Relaxed structures from a DFT study of the asymmetric 44.4° grain boundary (1 -11 5)/(-1 -1 1) (Σ21) in fluorite NiSi2

They can include metastable forms and reference structures, such as a clean host or a free molecule. Learned potentials proposed many of the starting structures, and made any amorphous part.

A form of the boundary (67 Ni and 134 Si atoms), relaxed in r2SCAN:
201
Lattice="6.5966 0 -0.0041 3.2983 13.3299 -0.0001 -2.8916 5.6268 30.4545" pbc="T T T"
Si 7.702 7.909 0.081
Ni 5.516 2.41 0.209
Si 6.585 10.37 0.303
Si 5.481 12.801 0.572
Ni 3.28 7.345 0.681
Si 1.104 1.872 0.776
Si 6.602 4.321 0.974
Ni 7.661 12.249 1.12
Si 5.489 6.795 1.198
Si 4.358 9.274 1.432
Ni 2.182 3.768 1.562
Si 3.262 11.716 1.669
Si 5.48 0.801 1.902
Ni 6.576 8.739 1.919
Si 4.378 3.214 2.086
Si 3.268 5.679 2.322
Ni 4.37 13.594 2.46
Si 2.163 8.174 2.563
Ni 5.471 5.11 2.811
Si 7.646 10.63 2.803
Si 6.56 13.042 3.041
Si 2.156 2.167 3.251
Ni 3.227 10.098 3.3
Si 1.061 4.593 3.437
Si 6.59 7.026 3.516
Ni 4.363 1.601 3.742
Si 5.435 9.551 3.79
Si 4.333 11.968 4.144
Ni 2.131 6.496 4.151
Si -0.064 1.043 4.397
Si 5.413 3.524 4.539
Si 4.314 5.969 4.687
Ni 6.546 11.436 4.716
Si 3.286 8.409 4.968
Ni 0.998 2.988 5.076
Ni 5.492 7.851 5.242
Si 2.189 10.855 5.31
Si 3.241 2.415 5.615
Si 7.662 13.359 5.633
Si 1.985 4.928 5.991
Si 1.016 7.264 6.078
Si 6.591 9.617 6.141
Ni 3.33 12.749 6.09
Ni 4.191 4.358 6.317
Si 1.447 1.252 6.718
Si 5.431 12.013 6.653
Ni 2.188 9.116 6.784
Si 6.34 3.867 6.908
Si 5.252 6.426 7.029
Ni 0.669 5.726 7.797
Si 3.363 11.302 8.023
Si 3.367 7.573 8.225
Si 6.748 13.312 8.167
Si 3.595 3.768 8.412
Si 6.829 9.397 8.439
Si 0.015 2.1 8.453
Ni 2.342 13.296 8.93
Ni 2.279 1.818 8.959
Ni 5.618 11.355 8.967
Ni 5.7 7.458 9.106
Ni 2.425 9.498 9.169
Ni 2.555 5.635 9.287
Si 4.517 1.903 9.677
Si 1.206 3.849 9.664
Si 7.854 11.4 9.711
Si 1.31 7.456 9.77
Si 4.612 9.399 9.779
Si 4.518 13.23 9.759
Si 4.699 5.577 9.922
Si 5.738 3.816 11.218
Si 5.647 11.374 11.283
Si 2.366 13.283 11.255
Si 5.639 15.2 11.275
Si 5.702 7.543 11.384
Si 2.398 9.474 11.387
Si 2.458 5.69 11.487
Ni 7.889 15.234 11.993
Ni 1.298 3.763 12.119
Ni 4.606 9.47 12.14
Ni 1.252 11.412 12.075
Ni 4.554 13.281 12.09
Ni 1.303 7.582 12.184
Ni 4.635 5.674 12.287
Si 6.757 13.327 12.814
Si 3.499 3.763 12.913
Si 3.512 7.581 12.943
Si 6.794 9.491 12.892
Si 3.468 11.377 12.85
Si 3.472 15.201 12.853
Si 0.232 5.653 12.964
Si 1.314 3.765 14.45
Si 1.26 11.392 14.404
Si 4.553 13.298 14.398
Si 7.883 15.207 14.373
Si 4.63 5.66 14.549
Si 1.31 7.567 14.502
Si 4.597 9.478 14.453
Ni 6.749 13.314 15.14
Ni 6.79 9.481 15.222
Ni 3.465 11.382 15.175
Ni 3.475 15.212 15.192
Ni 3.509 3.749 15.26
Ni 0.236 5.647 15.312
Ni 3.519 7.58 15.277
Si 2.355 13.301 15.903
Si 5.724 7.569 16.047
Si 2.387 9.483 15.999
Si 5.675 11.394 15.95
Si 5.67 15.197 16.002
Si -0.899 3.754 16.079
Si 2.431 5.663 16.054
Si 3.473 11.38 17.509
Si 6.752 13.308 17.488
Si 3.485 15.199 17.539
Si 3.512 3.76 17.599
Si 0.227 5.634 17.637
Si 3.516 7.584 17.602
Si 0.191 9.47 17.56
Ni 2.35 13.287 18.165
Ni 2.378 9.492 18.312
Ni 5.681 11.38 18.267
Ni 5.687 15.198 18.333
Ni 2.431 5.68 18.362
Ni 5.732 7.549 18.376
Ni -0.904 3.727 18.459
Si 4.526 13.272 18.965
Si 4.586 9.487 19.065
Si 1.282 11.418 19.068
Si 1.345 3.761 19.176
Si 4.618 5.678 19.197
Si 1.337 7.587 19.168
Si 1.246 15.146 19.234
Si 2.286 13.384 20.53
Si 2.467 5.731 20.693
Si -0.87 7.561 20.741
Si 2.373 9.562 20.673
Si 5.675 11.506 20.682
Si 5.778 15.112 20.788
Si 2.467 17.059 20.774
Ni 4.43 13.327 21.165
Ni 4.559 9.464 21.282
Ni 1.285 11.503 21.345
Ni 4.642 5.665 21.522
Ni 1.366 7.606 21.484
Ni 4.705 17.144 21.493
Si 0.155 9.565 22.013
Si 3.389 15.194 22.039
Si 6.969 16.862 21.998
Si 3.617 11.388 22.226
Si 0.236 5.649 22.284
Si 3.621 7.659 22.428
Ni 6.316 13.235 22.655
Si 1.733 12.536 23.422
Si 0.644 15.094 23.544
Ni 4.796 9.845 23.668
Si 5.538 17.709 23.734
Si 1.553 6.949 23.799
Ni 2.793 14.603 24.135
Si 0.393 9.344 24.311
Ni 3.654 6.213 24.362
Si 5.968 11.697 24.373
Si 5 14.033 24.46
Si -0.677 5.602 24.819
Si 3.744 16.547 24.837
Si 4.795 8.107 25.141
Ni 1.492 11.111 25.21
Ni 5.987 15.973 25.376
Si 3.699 10.552 25.484
Ni 0.439 7.525 25.736
Si 2.671 12.992 25.765
Si 1.571 15.437 25.913
Si 7.049 17.918 26.055
Si 2.651 6.994 26.308
Ni 4.853 12.465 26.301
Si 1.55 9.41 26.662
Ni 2.621 17.36 26.71
Si 0.394 11.935 26.936
Si 5.924 14.368 27.014
Ni 3.757 8.863 27.152
Si 4.828 16.794 27.201
Si 0.424 5.919 27.411
Si -0.661 8.331 27.649
Ni 1.513 13.851 27.641
Si 4.821 10.787 27.889
Ni 2.615 5.367 27.992
Si 3.717 13.282 28.13
Si 2.606 15.747 28.366
Ni 0.408 10.222 28.533
Si 1.504 18.16 28.55
Si 3.723 7.245 28.783
Ni 4.802 15.193 28.889
Si 2.626 9.687 29.02
Ni -0.676 6.712 29.332
Si 1.496 12.166 29.254
Si 0.383 14.64 29.478
Si 5.88 17.089 29.676
Ni 3.704 11.616 29.771
Si 1.504 6.161 29.88
Si 0.4 8.591 30.149
Ni 1.468 16.551 30.243
Si -0.718 11.052 30.371

A form of the boundary (65 Ni and 130 Si atoms), relaxed in r2SCAN:
195
Lattice="6.5966 0 0.0027 3.2983 13.3299 0.0086 -1.7657 -6.4505 29.7158" pbc="T T T"
Ni 5.503 2.517 0.203
Si 7.673 7.869 0.213
Si 6.574 10.27 0.399
Si 5.503 12.751 0.506
Si 1.1 1.941 0.734
Ni 3.285 7.319 0.692
Si 6.574 4.414 0.99
Ni 7.665 12.187 1.116
Si 5.488 6.808 1.225
Ni 2.191 3.885 1.458
Si 4.359 9.219 1.513
Si 3.259 11.626 1.665
Si 5.496 0.792 1.781
Si 4.384 3.344 2.063
Ni 6.54 8.684 2.107
Ni 1.078 0.211 2.319
Si 3.265 5.741 2.402
Si 2.159 8.121 2.624
Ni 5.459 5.231 2.904
Si 7.622 10.605 2.865
Si 3.247 -0.315 2.985
Si 2.206 2.143 3.012
Ni 3.223 10.024 3.335
Si 7.666 4.658 3.358
Ni 4.36 1.631 3.54
Si 6.524 7.097 3.815
Si 5.4 9.482 4.031
Si 4.262 11.965 4.069
Si 6.503 1.058 4.156
Ni 2.161 6.535 4.325
Si 5.502 3.495 4.501
Ni 6.433 11.451 4.715
Ni 1.132 2.917 4.789
Si 4.412 5.96 4.937
Si 3.221 8.48 5.262
Si 8.646 10.768 5.302
Si 4.216 0.089 5.369
Si 3.288 2.324 5.524
Si 2.18 4.702 5.724
Ni 6.359 -0.532 5.826
Ni 5.496 7.921 5.776
Si 7.607 7.094 6.252
Ni 4.387 4.149 6.36
Si 1.836 -1.232 6.546
Si 0.76 1.546 6.526
Si 6.56 9.899 6.622
Si 5.566 6.24 7.576
Si 5.568 2.516 7.842
Si 2.388 8.31 7.79
Si 5.785 -1.226 7.935
Si 2.553 0.566 7.955
Si 2.446 4.369 8.009
Ni 7.817 6.318 8.536
Ni 4.567 8.145 8.491
Ni 7.901 10.16 8.579
Ni 1.324 2.442 8.692
Ni 1.369 -1.309 8.822
Ni 4.63 4.435 8.774
Ni 4.626 0.633 8.87
Si 3.451 6.34 9.298
Si 6.742 8.265 9.304
Si 3.547 10.113 9.298
Si 6.81 4.383 9.374
Si 3.554 -1.327 9.484
Si 0.232 0.568 9.509
Si 3.521 2.508 9.487
Si 4.602 8.228 10.811
Si 7.86 6.334 10.851
Si 7.917 10.116 10.876
Si 1.372 -1.338 11.043
Si 1.321 2.472 10.992
Si 4.62 4.421 11.006
Si 4.642 0.577 11.097
Ni 6.834 4.398 11.742
Ni 3.465 6.34 11.666
Ni 6.782 8.224 11.68
Ni 3.506 10.088 11.719
Ni 0.269 0.569 11.85
Ni 3.517 2.505 11.818
Ni 3.57 -1.336 11.86
Si 5.685 6.32 12.446
Si 5.734 2.491 12.541
Si 2.416 4.425 12.514
Si 2.375 8.22 12.475
Si 5.711 10.102 12.514
Si 5.758 -1.341 12.575
Si 2.462 0.576 12.604
Si 3.475 6.326 14.015
Si 6.789 8.221 14.011
Si 3.561 -1.323 14.145
Si 3.523 2.497 14.126
Si 6.811 4.404 14.062
Si 3.522 10.1 14.056
Si 0.264 0.577 14.15
Ni 5.673 6.316 14.773
Ni 2.371 8.223 14.811
Ni 2.421 -3.217 14.86
Ni 5.771 -1.328 14.909
Ni 2.469 0.58 14.947
Ni 5.731 2.482 14.865
Ni 2.41 4.413 14.855
Si 4.618 4.399 15.594
Si 7.877 6.318 15.57
Si 4.581 8.219 15.575
Si 4.619 -3.204 15.664
Si 1.352 -1.325 15.709
Si 4.666 0.569 15.705
Si 1.33 2.492 15.658
Si 5.679 6.319 17.116
Si 2.384 8.237 17.145
Si 2.43 -3.207 17.206
Si 5.766 -1.324 17.245
Si 5.725 2.471 17.206
Si 2.407 4.405 17.179
Si 2.456 0.576 17.274
Ni 4.624 4.39 17.902
Ni 7.873 6.326 17.87
Ni 4.571 8.231 17.86
Ni 4.636 -3.192 18.001
Ni 1.359 -1.328 18.04
Ni 1.307 2.497 17.978
Ni 4.676 0.556 18.054
Si 3.499 6.318 18.623
Si 3.521 2.475 18.714
Si 6.82 4.424 18.728
Si 6.769 8.233 18.677
Si 0.225 -3.22 18.844
Si 3.539 -1.333 18.909
Si 0.282 0.561 18.869
Si 4.62 4.387 20.233
Si 7.91 6.328 20.211
Si 4.588 8.222 20.236
Si 1.332 2.512 20.346
Si 4.595 -3.217 20.422
Si 1.4 -1.369 20.416
Si 4.69 0.556 20.422
Ni 3.515 6.263 20.85
Ni 3.512 2.46 20.946
Ni 6.772 8.205 20.898
Ni 6.818 4.454 21.028
Ni 0.24 -3.265 21.142
Ni 3.574 -1.249 21.229
Ni 0.325 0.577 21.184
Si 5.696 2.527 21.711
Si 5.588 6.329 21.765
Si 2.357 8.122 21.785
Si 5.753 -1.415 21.93
Si 2.574 4.38 21.878
Si 2.575 0.656 22.144
Si 1.582 -3.003 23.098
Si 7.381 5.35 23.194
Si 6.305 8.128 23.174
Ni 3.754 2.747 23.36
Si 0.534 -0.198 23.468
Ni 2.645 -1.025 23.944
Ni 1.783 7.427 23.894
Si 5.962 2.194 23.996
Si 4.853 4.571 24.196
Si -0.504 -3.872 24.418
Si 3.926 6.807 24.351
Si 4.92 -1.584 24.458
Si 3.73 0.936 24.783
Ni 7.009 3.979 24.931
Ni 1.709 -4.555 25.005
Si 2.639 3.401 25.219
Ni 5.98 0.36 25.395
Si 1.639 5.838 25.564
Si 3.879 -5.069 25.651
Si 2.742 -2.586 25.689
Si 1.618 -0.201 25.905
Ni 3.781 5.265 26.18
Ni 4.918 -3.128 26.385
Si 0.475 2.238 26.362
Si 5.936 4.753 26.708
Si 4.894 7.211 26.736
Ni 2.683 1.664 26.816
Si 0.52 -3.709 26.855
Si 5.982 -1.225 27.096
Si 4.877 1.154 27.318
Ni 7.064 6.684 27.401
Ni 1.602 -1.788 27.613
Si 3.758 3.552 27.657
Si 2.645 6.104 27.939
Si 4.882 -4.73 28.055
Si 3.782 -2.323 28.207
Ni 5.951 3.01 28.262
Si 2.654 0.088 28.496
Ni 0.476 -5.292 28.604
Si 1.568 2.482 28.73
Ni 4.856 -0.423 29.028
Si 7.041 4.955 28.987
Si 2.638 -5.855 29.214
Si 1.567 -3.374 29.321
Si 0.469 -0.973 29.507
Ni 2.638 4.379 29.517

A form of the boundary (69 Ni and 138 Si atoms), relaxed in r2SCAN:
207
Lattice="6.5966 0 -0.0002 3.2983 13.3299 0.0139 2.0514 2.4587 31.4457" pbc="T T T"
Si 7.713 7.889 0.091
Ni 5.482 2.422 0.2
Si 6.608 10.344 0.326
Ni 3.297 7.335 0.649
Si 5.497 12.818 0.557
Si 1.093 1.903 0.739
Si 6.568 4.332 0.987
Ni 7.671 12.239 1.149
Si 5.485 6.785 1.224
Si 4.397 9.232 1.418
Ni 2.15 3.798 1.557
Si 3.282 11.704 1.67
Si 5.447 0.829 1.891
Ni 6.592 8.696 1.95
Si 4.351 3.252 2.08
Si 3.277 5.695 2.315
Ni 1.073 0.316 2.411
Si 2.189 8.138 2.547
Ni 5.46 5.124 2.839
Si 7.679 10.576 2.78
Si 6.558 13.053 3.035
Si 2.111 2.224 3.283
Ni 3.279 10.017 3.268
Si 7.649 4.621 3.477
Si 6.607 7.024 3.584
Ni 4.289 1.67 3.743
Si 5.465 9.475 3.857
Si 4.397 11.911 3.995
Ni 2.18 6.507 4.148
Si 6.497 1.162 4.254
Si 5.381 3.553 4.57
Ni 6.55 11.36 4.641
Si 4.333 5.935 4.789
Si 3.311 8.424 5.062
Ni 7.574 3.071 5.194
Si 8.761 10.851 5.18
Ni 5.539 7.798 5.387
Si 7.671 13.323 5.432
Si 3.221 2.43 5.742
Ni 9.865 12.783 5.686
Si 2.121 4.988 6.09
Si 7.743 7.332 6.103
Si 6.483 9.677 6.325
Ni 4.338 4.308 6.489
Si 5.369 12.197 6.467
Si 1.045 1.235 6.582
Ni 8.715 9.305 6.856
Si 6.448 3.739 7.123
Si 5.678 6.26 7.104
Ni 3.198 0.682 7.219
Si 9.63 11.475 7.548
Si 5.019 10.315 8.152
Si 4.263 3.1 8.564
Si 7.671 5.096 8.659
Si 4.284 6.981 8.791
Si 7.638 8.935 8.798
Si 7.536 12.635 8.777
Si 1.036 1.192 8.883
Ni 3.299 8.912 9.407
Ni 6.486 3.165 9.456
Ni 3.214 5.047 9.514
Ni 6.547 6.953 9.486
Ni 3.226 1.273 9.615
Ni 9.757 12.662 9.59
Ni 6.556 10.768 9.743
Si 5.407 1.248 10.248
Si 2.103 3.171 10.214
Si 5.404 5.056 10.239
Si 8.734 7.005 10.19
Si 5.435 8.85 10.267
Si 5.391 12.624 10.305
Si 8.751 10.751 10.351
Si 6.5 3.138 11.775
Si 3.207 5.039 11.792
Si 6.519 6.94 11.796
Si 3.248 8.893 11.759
Si 3.224 1.225 11.851
Si 9.829 12.644 11.856
Si 6.541 10.767 11.952
Ni 5.428 1.234 12.626
Ni 2.096 3.143 12.587
Ni 5.403 5.039 12.581
Ni 8.729 6.974 12.556
Ni 5.418 8.826 12.63
Ni 8.757 10.744 12.709
Ni 5.424 12.675 12.691
Si 7.607 5.063 13.335
Si 1.021 1.246 13.396
Si 4.304 3.138 13.355
Si 4.313 6.942 13.37
Si 7.623 8.849 13.4
Si 4.349 10.746 13.438
Si 7.64 12.663 13.417
Si 5.427 1.247 14.945
Si 2.102 3.151 14.915
Si 5.398 5.056 14.906
Si 8.719 6.97 14.908
Si 5.43 8.855 14.956
Si 8.75 10.762 14.999
Si 5.434 12.671 14.989
Ni 7.622 1.246 15.721
Ni 4.301 3.15 15.689
Ni 7.592 5.067 15.66
Ni 4.317 6.957 15.707
Ni 7.629 8.865 15.737
Ni 4.353 10.755 15.783
Ni 7.644 12.672 15.755
Si 3.196 5.06 16.445
Si 6.511 3.15 16.454
Si 6.515 6.967 16.487
Si 3.227 8.852 16.535
Si 6.547 10.765 16.537
Si 9.843 12.671 16.528
Si 6.519 14.575 16.498
Si 4.306 3.159 18.026
Si 7.596 5.076 18.006
Si 4.323 6.972 18.043
Si 10.924 14.576 18.047
Si 7.633 8.88 18.074
Si 4.338 10.759 18.108
Si 7.641 12.683 18.088
Ni 3.188 5.077 18.734
Ni 6.521 3.147 18.752
Ni 6.527 6.996 18.813
Ni 6.517 14.587 18.817
Ni 3.216 8.848 18.887
Ni 6.542 10.783 18.862
Ni 9.85 12.679 18.856
Si 5.405 5.054 19.491
Si 2.117 3.177 19.587
Si 5.426 8.882 19.648
Si 8.721 14.597 19.592
Si 8.698 6.928 19.684
Si 8.738 10.783 19.652
Si 5.445 12.684 19.668
Si 6.554 3.198 21.139
Si 3.195 5.07 21.092
Si 6.511 6.972 21.176
Si 6.541 10.766 21.204
Si 9.843 12.651 21.229
Si 6.538 14.574 21.195
Si 3.211 8.817 21.253
Ni 5.389 5.053 21.7
Ni 8.719 14.549 21.828
Ni 2.188 3.16 21.853
Ni 8.731 10.775 21.929
Ni 8.646 6.91 22.036
Ni 5.398 8.869 21.957
Ni 5.459 12.657 21.987
Si 4.307 6.887 22.645
Si 10.909 14.63 22.56
Si 4.409 3.186 22.666
Si 7.661 8.841 22.653
Si 4.274 10.726 22.784
Si 7.683 12.722 22.88
Si 6.926 5.507 23.291
Si 2.315 4.347 23.895
Ni 8.748 15.14 24.224
Si 6.267 9.562 24.339
Si 5.497 12.082 24.32
Ni 3.231 6.517 24.587
Si 10.9 14.586 24.862
Si 6.576 3.624 24.976
Ni 7.607 11.514 24.954
Si 5.462 6.145 25.119
Si 4.202 8.489 25.34
Si 9.825 10.833 25.353
Si 8.724 13.392 25.701
Ni 2.081 3.039 25.757
Si 4.275 2.498 26.011
Ni 6.406 8.023 26.056
Ni 4.371 12.751 26.249
Si 3.185 4.971 26.263
Si 8.634 7.398 26.381
Si 7.612 9.886 26.654
Ni 5.395 4.462 26.802
Si 6.564 12.269 26.873
Si 5.448 14.659 27.189
Ni 9.765 9.315 27.295
Si 7.548 3.911 27.449
Si 6.481 6.347 27.586
Ni 7.656 14.152 27.7
Si 5.339 8.798 27.859
Si 4.296 11.201 27.967
Ni 8.666 5.804 28.175
Si 9.834 13.597 28.161
Si 5.388 2.769 28.408
Ni 6.486 10.698 28.604
Si 4.266 5.246 28.663
Si 9.756 7.683 28.896
Ni 10.873 15.506 29.032
Si 8.668 10.127 29.129
Si 7.594 12.57 29.363
Ni 5.353 7.126 29.493
Si 6.498 14.992 29.552
Si 8.663 4.118 29.773
Ni 9.795 12.024 29.886
Si 7.549 6.59 30.025
Si 6.461 9.036 30.219
Ni 4.274 3.582 30.294
Si 5.377 11.489 30.456
Si 10.852 13.918 30.704
Ni 8.648 8.487 30.795
Si 6.448 3.004 30.886
Si 5.337 5.478 31.117
Ni 6.463 13.4 31.243
Si 4.233 7.932 31.352

A form of the boundary (72 Ni and 144 Si atoms), relaxed in r2SCAN:
216
Lattice="6.5966 0 0.001 3.2983 13.3299 0.0112 -0.946 -0.2892 32.7968" pbc="T T T"
Ni 3.298 0 0
Si 4.385 7.886 0.099
Si 3.26 10.347 0.347
Ni 7.707 4.894 0.478
Si 8.78 12.78 0.575
Si 4.41 1.883 0.772
Ni 5.457 9.802 0.867
Si 3.308 4.345 1.005
Si 2.195 6.828 1.212
Ni 6.608 1.335 1.306
Si 7.669 9.266 1.403
Si 6.556 11.696 1.683
Ni 4.392 6.274 1.773
Si 2.188 0.781 1.899
Si 1.1 3.226 2.089
Ni 8.737 11.145 2.245
Si 6.586 5.72 2.324
Ni 3.291 2.68 2.645
Si 5.451 8.2 2.558
Si 4.349 10.612 2.771
Si 3.264 13.04 3.011
Ni 7.671 7.68 3.057
Si 5.479 2.128 3.191
Si 4.393 4.594 3.383
Si 3.273 7.118 3.646
Ni 5.448 12.482 3.57
Ni 6.571 4.018 3.934
Si 8.73 9.568 3.971
Si 7.645 11.948 4.175
Si 3.259 1.055 4.336
Ni 4.326 9.033 4.444
Si 2.16 3.491 4.506
Si 7.681 5.942 4.615
Ni 5.45 0.518 4.85
Si 6.535 8.49 4.938
Ni 3.256 5.422 5.177
Si 5.416 10.907 5.317
Si 4.31 13.275 5.504
Si 6.515 2.426 5.642
Si 5.429 4.876 5.798
Ni 7.629 10.389 5.908
Si 4.399 7.324 6.081
Ni 2.114 1.861 6.153
Ni 6.593 6.754 6.373
Si 3.282 9.796 6.458
Si 4.348 1.308 6.796
Si 3.25 3.776 6.847
Si 8.724 12.321 6.844
Si 2.157 6.254 7.036
Si 7.673 8.544 7.287
Ni 4.382 11.719 7.261
Ni 5.357 3.266 7.467
Si 6.535 11.068 7.836
Si 2.373 0.286 7.937
Ni 3.289 8.031 7.906
Si 0.876 2.68 7.996
Si 6.328 5.336 8.199
Si 2.029 4.628 8.754
Si 4.414 10.216 9.159
Si 4.385 6.498 9.431
Si 7.774 12.387 9.46
Si 4.721 2.665 9.643
Si 7.811 8.35 9.581
Si 0.887 1.132 9.78
Ni 3.42 12.154 9.914
Ni 3.175 0.816 10.114
Ni 6.645 10.322 10.116
Ni 6.654 6.445 10.263
Ni 3.408 8.432 10.31
Ni 3.401 4.619 10.442
Si 2.283 10.369 10.828
Ni 5.56 0.871 10.913
Si 5.593 8.394 10.92
Si 5.518 12.196 10.9
Si 2.275 2.753 11.014
Si 5.603 4.57 11.041
Si 2.274 6.495 11.038
Si 6.629 2.606 12.136
Si 3.319 12.371 12.283
Si 3.477 0.846 12.403
Si 6.647 10.359 12.431
Si 6.682 6.487 12.546
Si 3.382 8.453 12.539
Si 3.393 4.63 12.662
Ni 2.263 10.408 13.188
Ni 5.552 12.273 13.213
Ni 2.286 2.687 13.342
Ni 5.591 8.434 13.273
Ni 5.597 0.845 13.382
Ni 5.605 4.588 13.391
Ni 2.277 6.568 13.379
Si 7.778 8.492 14.03
Si 4.461 10.379 13.978
Si 7.749 12.283 14.01
Si 1.189 0.816 14.082
Si 4.486 2.701 14.133
Si 1.198 4.593 14.109
Si 4.498 6.533 14.07
Si 2.262 10.381 15.541
Si 5.566 12.273 15.544
Si 5.602 0.83 15.638
Si 2.292 2.69 15.641
Si 5.565 8.451 15.586
Si 5.593 4.587 15.678
Si 2.261 6.525 15.66
Ni 4.471 10.366 16.307
Ni 7.751 12.262 16.343
Ni 4.477 6.534 16.399
Ni 7.757 8.475 16.35
Ni 1.197 0.778 16.466
Ni 4.478 2.675 16.502
Ni 1.192 4.565 16.459
Si 6.688 6.515 17.149
Si 3.356 8.454 17.131
Si 3.384 4.59 17.223
Si 6.657 10.351 17.168
Si 3.347 12.211 17.171
Si 3.383 0.767 17.265
Si 6.687 2.66 17.268
Si 4.451 6.508 18.739
Si 7.751 8.447 18.7
Si 4.463 10.34 18.676
Si 7.76 12.224 18.727
Si 1.2 0.758 18.799
Si 4.488 2.661 18.831
Si 1.17 4.549 18.779
Ni 6.672 6.473 19.43
Ni 3.344 8.453 19.418
Ni 3.352 12.195 19.427
Ni 3.358 4.607 19.536
Ni 6.663 10.354 19.467
Ni 3.397 0.768 19.596
Ni 6.686 2.632 19.621
Si 5.556 8.411 20.147
Si 5.567 4.587 20.27
Si 2.267 6.554 20.263
Si 2.302 2.682 20.378
Si 5.472 12.195 20.406
Si 5.629 0.669 20.526
Si 2.32 10.435 20.673
Si 6.675 6.545 21.771
Si 3.346 8.471 21.768
Si 6.674 10.288 21.795
Si 3.431 0.845 21.909
Si 3.355 4.647 21.889
Ni 3.389 12.169 21.896
Si 6.666 2.671 21.981
Ni 5.547 8.421 22.367
Ni 5.541 4.609 22.499
Ni 2.294 6.595 22.546
Ni 2.304 2.719 22.693
Ni 5.774 12.225 22.695
Ni 5.529 0.887 22.895
Si 8.062 11.909 23.029
Si 1.138 4.69 23.228
Si 4.228 10.376 23.166
Si 1.175 0.654 23.349
Si 4.564 6.542 23.378
Si 4.535 2.825 23.65
Si 6.92 8.413 24.055
Si 2.621 7.704 24.61
Si 8.073 10.361 24.813
Ni 5.66 5.01 24.903
Si 6.576 12.754 24.872
Si 2.414 1.972 24.973
Ni 3.592 9.774 25.342
Ni 4.567 1.322 25.548
Si 1.276 4.496 25.522
Si 6.792 6.786 25.773
Si 0.225 0.72 25.965
Si 5.698 9.264 25.962
Si 4.601 11.733 26.013
Si 5.667 3.245 26.351
Ni 2.356 6.287 26.436
Si 4.55 5.716 26.728
Ni 6.835 11.179 26.656
Ni 1.32 2.652 26.901
Si 3.52 8.165 27.011
Si 2.434 10.615 27.167
Si 4.639 -0.234 27.305
Si 3.533 2.134 27.492
Ni 5.693 7.619 27.632
Si 2.414 4.551 27.871
Ni 3.499 12.522 27.959
Si 1.268 7.098 28.194
Si 6.789 9.55 28.303
Ni 4.623 4.008 28.365
Si 5.69 11.986 28.473
Si 1.304 1.093 28.634
Si 0.218 3.472 28.838
Ni 2.378 9.023 28.875
Ni 3.501 0.559 29.239
Si 5.676 5.923 29.163
Si 4.556 8.447 29.426
Si 3.47 10.913 29.618
Si 5.685 0.001 29.798
Ni 1.278 5.361 29.752
Si 4.6 2.429 30.038
Ni 5.658 10.361 30.164
Si 3.497 4.841 30.251
Si 2.363 7.32 30.485
Ni 0.212 1.895 30.564
Si 7.849 9.815 30.72
Si 6.761 12.259 30.91
Ni 4.557 6.767 31.036
Si 2.393 1.345 31.126
Si 1.28 3.774 31.406
Ni 2.341 11.706 31.503
Si 6.754 6.213 31.597
Si 5.641 8.695 31.804
Ni 3.491 3.238 31.942
Si 4.539 11.158 32.037
Si 0.169 0.261 32.234
Ni 1.242 8.147 32.331
Si 5.689 2.694 32.462
Si 4.564 5.154 32.71
